Relaxed surfaces of ErIrP (Pnma)

Miller indices refer to the conventional cell with roughly a = 6.7 Å, b = 4.0 Å, c = 7.8 Å. A slab's termination, or an adsorbate's site, needn't be the most stable one. Unless it was free, the lattice is the bulk crystal's, which may come from another functional.

A (101) slab (12 Er, 12 Ir and 12 P atoms), relaxed in r2SCAN:
36
Lattice="4.0141 0 0 0 9.9898 0 0 0 28.5856" pbc="T T F"
Er 3.011 2.271 7.624
P 1.004 0.251 7.725
Er 1.004 7.337 7.849
P 1.004 4.202 8.052
Ir 3.011 5.247 8.489
Ir 3.011 9.478 8.787
Ir 1.004 1.363 9.806
P 3.011 7.224 9.78
Ir 1.004 6.052 10.479
Er 3.011 3.683 10.735
P 3.011 0.913 11.041
Er 1.004 8.853 11.042
P 1.004 4.65 12.541
Er 3.011 6.654 12.636
Er 1.004 1.882 12.788
Ir 3.011 9.64 13.224
Ir 3.011 3.973 13.799
P 1.004 8.344 13.83
P 3.011 1.645 14.756
Ir 1.004 6.017 14.787
Ir 1.004 0.35 15.362
Er 3.011 8.107 15.798
Er 1.004 3.336 15.95
P 3.011 5.339 16.045
Er 3.011 1.137 17.543
P 1.004 9.077 17.544
Er 1.004 6.307 17.85
Ir 3.011 3.938 18.107
P 1.004 2.766 18.806
Ir 3.011 8.626 18.78
Ir 1.004 0.512 19.799
Ir 1.004 4.743 20.097
P 3.011 5.788 20.534
Er 3.011 2.652 20.737
P 3.011 9.739 20.86
Er 1.004 7.719 20.962

A (112) slab (20 Er, 20 Ir and 20 P atoms), relaxed in r2SCAN:
60
Lattice="7.7652 0 0 -3.6151 10.141 0 0 0 26.8095" pbc="T T F"
P 2.417 5.213 7.882
P -0.511 7.891 7.863
Er 6.525 1.876 8.04
Er 4.508 6.951 7.968
Ir 0.918 9.821 8.056
Ir 1.795 3.054 8.486
Er -0.357 5.129 8.516
Ir 4.498 4.025 8.59
P 3.741 1.74 8.678
Er -2.006 10.083 8.734
P 3.104 9.303 8.849
Ir 1.723 7.251 8.941
P 0.249 2.884 10.232
Ir -1.154 7.472 10.183
P 5.23 5.525 10.325
Er 2.439 4.704 10.658
Er 0.883 9.649 10.716
Ir 7.337 0.65 10.778
Ir 2.482 1.688 10.935
Er 5.256 2.762 11.102
Er 3.749 7.781 11.164
P 0.998 6.933 11.357
Ir -0.455 4.928 11.523
P -1.828 9.57 11.512
Ir 4.555 5.222 12.673
P 5.996 0.6 12.853
P 3.122 3.208 12.918
Er 0.426 2.387 13.036
Er -1.167 7.355 13.168
Ir 1.754 8.398 13.356
Ir -3.294 9.555 13.454
Er 3.242 0.458 13.641
Er 1.649 5.426 13.774
P -1.047 4.604 13.891
P 3.844 7.212 13.957
Ir 5.285 2.59 14.137
Ir 2.53 2.884 15.286
P 0.287 8.383 15.297
P 1.077 0.879 15.453
Er 6.091 0.032 15.645
Er 4.584 5.051 15.708
Ir -0.407 6.125 15.875
Ir 2.503 7.162 16.032
Er -2.423 8.304 16.093
Er -0.364 3.108 16.151
P 4.611 2.288 16.484
Ir 3.229 0.34 16.627
P 1.826 4.929 16.578
Ir 0.352 0.561 17.869
P 3.121 8.651 17.961
P -1.666 6.072 18.132
Er 0.466 7.871 18.076
Ir 5.342 3.787 18.22
Er 2.432 2.684 18.293
Ir 0.28 4.758 18.323
Er 5.333 0.862 18.841
Er 3.316 5.936 18.77
Ir -2.458 8.132 18.753
P -0.342 2.599 18.928
P -1.029 10.063 18.946

A (212) slab (20 Er, 20 Ir and 20 P atoms), relaxed in r2SCAN:
60
Lattice="9.9898 0 0 4.423 9.4379 0 0 0 25.6552" pbc="T T F"
P 6.11 0.335 7.761
Er 7.816 2.687 7.89
Er 10.701 7.084 8.242
Ir 4.811 2.107 8.509
P 3.45 6.979 8.537
P 9.987 4.393 8.633
Ir 12.671 9.34 8.699
Er 2.708 4.28 8.867
Ir 10.421 2.018 8.996
P 5.838 4.063 9.139
Ir 8.563 8.924 9.148
P 2.713 1.489 9.295
Er 5.555 8.575 9.309
Er 7.758 5.952 9.733
Ir 4.747 5.714 10.393
Er 6.344 1.115 10.488
P 9.229 0.843 10.59
Ir 8.455 3.098 10.796
Ir 10.417 5.418 10.896
P 9.721 7.723 10.854
Er 12.516 7.652 11.084
Ir 3.971 2.85 11.165
Er 11.163 2.62 11.631
P 2.791 4.928 11.659
P 6.062 7.162 11.785
Er 3.298 0.036 11.862
Er 6.263 4.324 12.358
Ir 4.737 9.117 12.374
Ir 8.355 6.603 12.619
P 9.169 4.317 12.677
P 5.243 1.707 12.979
Ir 10.481 8.858 13.036
Er 8.15 1.699 13.297
Ir 4.109 6.344 13.281
Er 11.115 5.988 13.793
P 12.774 8.3 13.87
P 1.632 1.095 13.997
Er 3.25 3.403 14.025
Ir 10.442 3.174 14.49
Er 6.32 7.809 14.571
Ir 3.996 0.605 14.759
P 9.115 7.738 14.801
Ir 5.958 2.926 14.859
P 5.184 5.181 15.065
Er 8.069 4.908 15.167
Ir 9.666 0.309 15.263
Er 6.655 0.071 15.922
Er 3.291 6.887 16.346
P 11.7 4.535 16.36
P 8.574 1.96 16.516
Ir 10.273 6.537 16.507
Ir 3.992 4.005 16.659
Er 1.715 1.743 16.788
P 4.426 1.63 17.023
Ir 6.165 6.122 16.956
Ir 9.601 3.916 17.146
P 5.396 8.482 17.118
Er 8.135 8.378 17.413
Er 6.597 3.337 17.765
P 8.303 5.688 17.894

A (013) slab (20 Er, 20 Ir and 20 P atoms), relaxed in r2SCAN:
60
Lattice="6.6472 0 0 0 14.1644 0 0 0 24.6161" pbc="T T F"
Er 0.193 1.136 7.673
Er 3.13 8.218 7.673
P 1.372 3.755 7.78
P 1.952 10.837 7.78
P 5.166 6.425 8.192
P 4.804 13.507 8.192
Er 3.501 1.88 8.347
Ir 0.989 6.31 8.303
Er 6.469 8.962 8.347
Ir 2.334 13.392 8.303
Ir 5.787 4.077 8.435
Ir 4.183 11.159 8.435
Er 3.184 4.966 9.605
Er 0.139 12.048 9.605
P 1.401 0.414 10.029
P 1.923 7.496 10.029
Ir 1.075 2.736 10.07
Ir 2.248 9.818 10.07
Ir 5.645 0.633 10.361
P 5.127 2.975 10.362
Ir 4.326 7.715 10.361
P 4.844 10.057 10.362
Er 6.454 5.513 10.685
Er 3.517 12.595 10.685
Er 3.204 1.555 11.896
Er 0.119 8.637 11.896
P 1.897 4.035 12.015
P 1.427 11.118 12.015
Ir 2.307 6.479 12.184
Ir 1.016 13.561 12.184
Ir 4.34 4.273 12.432
Ir 5.631 11.355 12.432
P 4.751 6.716 12.601
P 5.22 13.798 12.601
Er 6.528 2.114 12.72
Er 3.443 9.197 12.72
Er 0.193 5.239 13.931
Er 3.13 12.321 13.931
P 1.803 0.695 14.255
Ir 2.322 3.037 14.255
P 1.521 7.777 14.255
Ir 1.002 10.119 14.255
Ir 4.399 0.933 14.546
Ir 5.572 8.016 14.546
P 4.724 3.255 14.587
P 5.247 10.338 14.587
Er 3.463 5.785 15.011
Er 6.508 12.868 15.011
Ir 0.86 6.674 16.181
Ir 2.464 13.757 16.181
Er 0.178 1.789 16.269
Ir 5.658 4.442 16.313
Er 3.146 8.872 16.269
Ir 4.313 11.524 16.313
P 1.481 4.326 16.424
P 1.843 11.409 16.424
P 5.276 6.996 16.836
P 4.695 14.079 16.836
Er 3.517 2.534 16.943
Er 6.454 9.616 16.943

A (211) slab (20 Er, 20 Ir and 20 P atoms), relaxed in r2SCAN:
60
Lattice="8.469 0 0 -3.8052 9.7035 0 0 0 26.8047" pbc="T T F"
P 6.363 4.428 7.902
Ir -0.039 9.303 8.023
Er 1.901 7.019 8.334
P 6.027 0.161 8.383
Er -0.474 2.171 8.445
Er 4.405 2.378 8.437
P 2.138 4.066 8.468
Er -1.82 7.132 8.547
P 1.612 0.217 8.595
Ir 4.219 5.215 8.698
Ir 0.04 5.054 8.8
Ir 4.223 8.8 8.844
Ir 2.06 2.048 10.09
P 4.474 6.901 10.302
Ir 6.186 1.393 10.579
Er 6.096 4.346 10.747
Er -0.006 9.339 10.689
P 0.209 6.355 10.753
Er 2.452 4.754 11.098
Ir 2.346 7.624 11.111
P -0.105 2.629 11.21
Er -3.561 9.576 11.311
P 4.085 2.247 11.475
Ir -1.808 7.059 11.829
Ir -0.111 4.71 12.548
P 2.476 9.431 12.715
Ir 4.318 3.818 13.177
Er 1.7 2.236 13.273
Er 4.018 6.902 13.301
P -1.59 9.029 13.277
Er 6.769 2.318 13.532
P 6.253 5.228 13.528
Er 0.646 7.355 13.504
Ir 4.151 0.735 13.628
P 2.188 4.826 14.09
Ir -3.694 9.547 14.257
Ir -1.998 7.198 14.975
P 4.384 2.306 15.329
Er -0.244 4.681 15.494
P 0.105 1.925 15.594
Ir 2.318 6.633 15.694
Er 2.212 9.503 15.707
Er 2.373 0.207 16.058
Er 4.669 4.918 16.115
P 4.454 7.902 16.052
Ir 2.283 3.161 16.226
P 0.189 7.356 16.503
Ir 6.409 2.505 16.715
Ir 0.441 5.457 17.96
Ir 4.624 9.203 18.004
Ir 0.444 9.042 18.107
P -1.612 4.337 18.209
P 6.331 0.487 18.337
Er -1.985 7.125 18.258
Er 4.064 2.175 18.368
Er 0.474 2.382 18.359
P 2.442 4.392 18.422
Er 2.763 7.238 18.471
Ir 4.703 4.954 18.782
P 2.106 0.125 18.903

A (211) slab (32 Er, 32 Ir and 32 P atoms), relaxed in r2SCAN:
96
Lattice="8.469 0 0 -3.8052 9.7035 0 0 0 34.0685" pbc="T T F"
P 6.346 4.448 7.885
Ir -0.08 9.313 8
Er 1.856 7.022 8.321
P 5.987 0.149 8.399
Er -0.506 2.167 8.408
Er 4.389 2.401 8.428
P 2.117 4.069 8.444
Er -1.837 7.139 8.524
P 1.567 0.221 8.58
Ir 4.198 5.236 8.715
Ir 0.022 5.053 8.821
Ir 4.187 8.786 8.866
Ir 2.029 2.065 10.048
P 4.496 6.903 10.334
Ir 6.143 1.502 10.527
Er 6.088 4.381 10.748
Er -0.022 9.352 10.665
P 0.193 6.369 10.758
Er 2.453 4.784 11.05
Ir 2.338 7.663 11.085
P -0.17 2.625 11.186
Er -3.614 9.58 11.326
P 4.072 2.278 11.471
Ir -1.844 7.081 11.836
Ir -0.058 4.66 12.609
P 2.571 9.309 12.922
Er 1.693 2.193 13.137
P -1.584 9.052 13.225
Ir 4.259 3.769 13.311
Er 4 6.863 13.307
Ir 4.203 0.775 13.477
Er 6.798 2.301 13.538
P 6.257 5.186 13.543
Er 0.653 7.373 13.46
P 2.052 4.888 13.904
Ir -3.66 9.59 14.377
Ir -1.969 7.232 14.903
P 4.55 2.233 15.361
P 0.27 1.948 15.626
Er -0.246 4.758 15.561
Er 2.11 9.426 15.738
Ir 2.384 3.354 15.838
Ir 2.29 6.346 15.842
Er 2.565 0.281 15.904
P 4.363 7.739 16.01
Er 4.899 4.936 16.093
P 0.128 7.478 16.271
Ir 6.626 2.442 16.69
Ir 8.409 0.133 17.378
P 2.633 4.801 17.797
Er -2.138 7.343 17.976
P -1.602 4.54 18.059
Er 4.002 2.294 18.164
Ir 0.471 5.933 18.227
Ir 0.377 8.924 18.231
Er 0.651 2.853 18.33
P 6.296 0.627 18.443
Er 3.007 7.52 18.507
P 2.016 0.342 18.708
Ir 4.73 5.047 19.165
Ir 6.421 2.688 19.692
P 0.71 7.39 20.165
Er 8.237 0.274 20.531
P 4.973 7.092 20.525
Ir 2.363 1.8 20.592
Er 2.108 4.906 20.609
P 4.345 3.227 20.844
Er -1.239 5.416 20.761
Ir -1.498 8.51 20.758
Er 4.873 0.382 20.931
P 0.191 2.97 21.146
Ir 2.82 7.619 21.459
Ir 4.605 5.197 22.233
P 2.494 0.297 22.598
Er 6.375 2.699 22.743
P 2.931 9.654 22.883
Ir 0.423 4.615 22.983
Er 0.308 7.495 23.019
P 2.569 5.909 23.31
Er 5.142 7.897 23.32
Er 2.783 2.927 23.404
Ir 0.423 1.073 23.541
P -1.735 5.376 23.734
Ir 4.537 0.51 24.021
Ir 7.043 3.492 25.203
Ir 2.74 7.226 25.248
Ir -1.437 7.042 25.354
P 4.999 2.354 25.488
Er 4.598 5.14 25.544
Er 2.177 0.174 25.641
P 0.644 8.21 25.625
Er 7.072 0.408 25.661
P 0.58 2.426 25.669
Er 0.905 5.257 25.747
Ir 2.841 2.966 26.068
P 4.884 7.831 26.183

A (010) slab (12 Er, 12 Ir and 12 P atoms), relaxed in r2SCAN:
36
Lattice="6.6472 0 0 0 7.4572 0 0 0 25.3153" pbc="T T F"
P 4.715 4.801 7.397
P 1.392 6.385 7.397
Er 3.415 1.226 7.55
Er 0.091 2.503 7.55
Ir 2.426 4.3 7.88
Ir 5.75 6.886 7.88
Ir 1.349 0.6 9.228
Ir 4.673 3.128 9.228
P 5.447 0.842 9.621
P 2.124 2.886 9.621
Er 0.174 5.112 9.694
Er 3.497 6.074 9.694
Er 3.283 1.375 11.595
Er 6.606 2.354 11.595
P 4.759 4.597 11.614
P 1.435 6.589 11.614
Ir 2.188 4.245 11.821
Ir 5.511 6.941 11.821
Ir 1.136 0.516 13.495
Ir 4.459 3.212 13.495
P 5.212 0.868 13.701
P 1.888 2.86 13.701
Er 0.041 5.103 13.72
Er 3.364 6.082 13.72
Er 3.15 1.384 15.621
Er 6.473 2.345 15.621
P 4.523 4.571 15.694
P 1.2 6.615 15.694
Ir 1.974 4.329 16.087
Ir 5.298 6.857 16.087
Ir 0.897 0.571 17.436
Ir 4.221 3.158 17.436
Er 6.556 4.954 17.765
Er 3.233 6.232 17.765
P 5.255 1.073 17.918
P 1.932 2.656 17.918

A (001) slab (8 Er, 8 Ir and 8 P atoms), relaxed in r2SCAN:
24
Lattice="4.0141 0 0 0 6.6472 0 0 0 29.2779" pbc="T T F"
P 1.004 5.063 8.025
Ir 1.004 0.935 8.122
Er 3.011 3.133 8.272
Er 3.011 6.372 9.447
P 1.004 2.066 10.025
Ir 1.004 4.346 10.539
Ir 3.011 2.282 11.264
P 3.011 4.814 11.811
Er 1.004 0.171 12.262
Er 1.004 3.455 13.311
P 3.011 1.494 13.768
Ir 3.011 5.639 14.133
Ir 1.004 1.008 15.145
P 1.004 5.153 15.51
Er 3.011 3.193 15.967
Er 3.011 6.477 17.016
P 1.004 1.833 17.467
Ir 1.004 4.365 18.014
Ir 3.011 2.302 18.739
P 3.011 4.581 19.253
Er 1.004 0.275 19.831
Er 1.004 3.514 21.006
Ir 3.011 5.712 21.156
P 3.011 1.584 21.253

A (113) slab (24 Er, 24 Ir and 24 P atoms), relaxed in r2SCAN with the first 27 atoms held:
72
Lattice="7.7652 0 0 -1.54 12.7231 0 0 0 27.3445" pbc="T T F"
Er 2.475 4.935 11.483
Er 5.32 2.934 11.648
Ir 6.636 7.756 11.668
Ir -0.411 4.967 12.554
Er 0.905 9.789 12.574
Er 3.75 7.788 12.739
P 1.014 6.956 12.771
P 5.981 0.44 12.882
Ir 3.791 10.796 12.939
Ir -1.181 11.866 13.297
P 5.934 9.499 13.354
Er 0.4 2.151 13.497
P 3.136 2.983 13.466
Er 3.245 0.15 13.662
Ir 4.561 4.972 13.682
Ir 5.28 2.183 14.568
Er 6.595 7.005 14.588
P 6.704 4.172 14.785
Er 1.675 5.004 14.753
P 2.366 10.379 14.896
Ir 1.716 8.012 14.953
Ir 4.51 9.082 15.311
P 3.859 6.714 15.368
P 1.061 0.199 15.48
Er 4.55 12.09 15.511
Ir 2.486 2.188 15.696
Er -0.37 10.089 15.677
Ir 4.704 0.756 8.099
Er 6.667 2.618 8.47
Er 1.777 0.341 8.644
P 5.28 12.499 8.637
P 2.416 5.974 8.896
Ir 3.734 10.723 8.852
P 3.685 2.46 9.106
Ir 1.743 3.72 9.09
Er 4.467 7.771 9.26
Ir 4.517 4.681 9.445
P -0.408 8.542 9.496
Er -0.407 5.722 9.589
Ir 0.873 10.489 9.933
Ir 1.667 7.758 10.452
Er 2.967 12.582 10.612
Er 5.802 10.587 10.678
P 0.258 3.219 10.846
P 3.058 9.691 10.77
Ir 7.434 0.895 10.899
Ir 2.463 1.91 11.228
P 0.19 12.33 11.33
P 5.236 5.819 11.431
Er 4.567 4.231 16.605
Ir 1.646 12.152 16.562
Er 7.405 2.233 16.677
P 4.616 1.356 16.792
P 0.325 7.56 16.886
Ir -0.381 5.317 16.96
Ir 2.409 6.256 17.251
P 1.854 3.926 17.387
P 5.195 10.151 17.513
Er 2.518 9.284 17.6
Er 5.243 7.322 17.831
Ir -1.149 12.111 17.841
Ir -0.323 9.334 18.302
Er 2.47 1.465 18.659
Ir 5.352 2.459 18.779
P 0.971 11.336 18.754
Er 3.814 12.276 18.838
P 6.09 4.804 19.011
Ir 0.322 3.494 19.081
P 7.447 1.236 19.305
Er 0.419 6.739 19.493
P 3.03 7.28 19.47
Er 3.284 4.614 19.657

A (203) slab (24 Er, 24 Ir and 24 P atoms), relaxed in r2SCAN:
72
Lattice="4.0141 0 0 0 24.9019 0 0 0 26.8939" pbc="T T F"
P 3.011 5.792 7.727
Er 1.004 21.213 7.754
P 3.011 9.913 8.113
Er 1.004 8.078 8.253
Er 3.011 16.047 8.456
P 1.004 18.011 8.541
Ir 3.011 23.166 8.543
Ir 1.004 5.114 8.617
Ir 1.004 0.424 8.697
Ir 3.011 19.101 8.77
Er 3.011 3.073 8.893
P 1.004 14.173 9.055
Er 1.004 11.349 9.384
P 3.011 0.402 9.69
P 3.011 21.207 9.708
Ir 3.011 13.652 10.228
Er 3.011 6.269 10.484
Ir 3.011 9.332 10.523
Er 1.004 23.209 10.536
Ir 1.004 20.321 10.598
P 1.004 4.279 10.814
Ir 1.004 15.643 10.875
P 1.004 8.143 11.128
Er 3.011 18.014 11.284
Er 1.004 1.522 11.4
P 3.011 11.523 11.488
Ir 3.011 3.691 12.044
P 3.011 15.368 12.173
Ir 1.004 10.427 12.359
Er 1.004 13.358 12.487
Ir 1.004 6.053 12.59
Er 3.011 21.284 12.641
Ir 3.011 24.263 12.669
P 1.004 19.302 12.872
Er 3.011 8.24 13.209
P 1.004 23.233 13.438
P 3.011 1.669 13.456
Er 1.004 16.662 13.685
P 3.011 5.6 14.022
Ir 1.004 0.639 14.225
Er 1.004 3.617 14.253
Ir 3.011 18.849 14.304
Er 3.011 11.544 14.407
Ir 3.011 14.475 14.535
P 1.004 9.533 14.721
Ir 1.004 21.211 14.85
P 1.004 13.379 15.406
Er 3.011 23.38 15.494
Er 1.004 6.888 15.61
P 3.011 16.759 15.766
Ir 3.011 9.259 16.019
P 3.011 20.622 16.08
Ir 3.011 4.581 16.296
Er 3.011 1.693 16.358
Ir 1.004 15.57 16.371
Er 1.004 18.633 16.41
Ir 1.004 11.25 16.666
P 1.004 3.695 17.186
P 1.004 24.499 17.204
Er 3.011 13.553 17.51
P 3.011 10.729 17.839
Er 1.004 21.829 18
Ir 1.004 5.801 18.123
Ir 3.011 24.478 18.197
Ir 3.011 19.788 18.277
Ir 1.004 1.736 18.351
P 3.011 6.891 18.353
Er 1.004 8.855 18.438
Er 3.011 16.823 18.641
P 1.004 14.988 18.781
Er 3.011 3.689 19.14
P 1.004 19.11 19.167

A (011) slab (12 Er, 12 Ir and 12 P atoms), relaxed in r2SCAN:
36
Lattice="6.6472 0 0 0 8.469 0 0 0 25.3916" pbc="T T F"
Er 3.397 0.244 7.804
Er 6.574 4.478 7.804
P 5.179 2.205 8.669
P 4.791 6.44 8.669
Ir 1.039 1.829 8.793
Ir 2.284 6.063 8.793
P 2.038 3.825 9.456
P 1.285 8.059 9.456
Ir 5.567 0.032 9.738
Ir 4.404 4.266 9.738
Er 3.194 1.651 10.791
Er 0.13 5.886 10.791
Er 6.518 2.546 11.223
Er 3.453 6.781 11.223
Ir 2.206 4.186 11.98
Ir 1.117 8.421 11.98
P 5.207 0.233 12.166
P 4.763 4.467 12.166
P 1.884 2.099 13.226
P 1.44 6.334 13.226
Ir 4.441 2.38 13.412
Ir 5.53 6.615 13.412
Er 0.129 4.02 14.169
Er 3.195 8.254 14.169
Er 6.518 0.681 14.601
Er 3.453 4.915 14.601
Ir 2.244 2.3 15.653
Ir 1.08 6.535 15.653
P 4.609 2.742 15.936
P 5.362 6.976 15.936
Ir 4.363 0.503 16.599
Ir 5.608 4.738 16.599
P 1.856 0.127 16.723
P 1.468 4.361 16.723
Er 0.074 2.088 17.588
Er 3.25 6.323 17.588

A (012) slab (16 Er, 16 Ir and 16 P atoms), relaxed in r2SCAN:
48
Lattice="6.6472 0 0 0 10.9573 0 0 0 25.536" pbc="T T F"
Er 3.409 1.183 7.694
P 1.974 7.07 7.996
Ir 2.43 9.488 8.052
P 4.746 9.748 8.087
Er 3.194 4.577 8.347
Ir 4.263 7.466 8.515
Er 6.541 5.277 8.914
Ir 1.149 2.467 9.139
P 1.287 0.125 9.214
P 5.18 2.821 9.24
Ir 5.616 0.465 9.602
Er 0.149 8.524 9.638
Ir 2.258 6.442 10.406
P 4.845 6.712 10.632
Er 3.451 9.223 10.571
P 1.852 4.139 10.754
Ir 4.344 4.396 11.022
Er 3.17 1.62 11.068
Ir 1.043 10.575 11.641
Er 6.478 2.347 11.782
P 5.182 10.813 11.998
P 1.454 8.132 12.143
Er 0.139 5.648 12.399
Ir 5.615 8.425 12.453
Ir 2.292 3.599 13.083
Er 3.462 6.376 13.137
P 4.777 3.892 13.393
P 1.858 1.211 13.538
Er 3.155 9.677 13.754
Ir 4.366 1.449 13.895
Ir 1.02 7.628 14.514
Er 6.494 10.404 14.468
P 5.176 7.885 14.782
P 1.521 5.313 14.904
Er 0.127 2.801 14.965
Ir 5.581 5.582 15.13
Ir 2.293 0.602 15.934
Er 3.472 3.5 15.898
P 4.61 0.942 16.322
P 1.856 9.204 16.296
Ir 4.472 9.557 16.397
Er 3.218 6.747 16.622
Ir 0.94 4.559 17.021
Er 6.518 7.447 17.189
P 1.422 2.276 17.449
Ir 5.753 2.536 17.484
P 5.298 4.955 17.54
Er 0.085 10.841 17.842
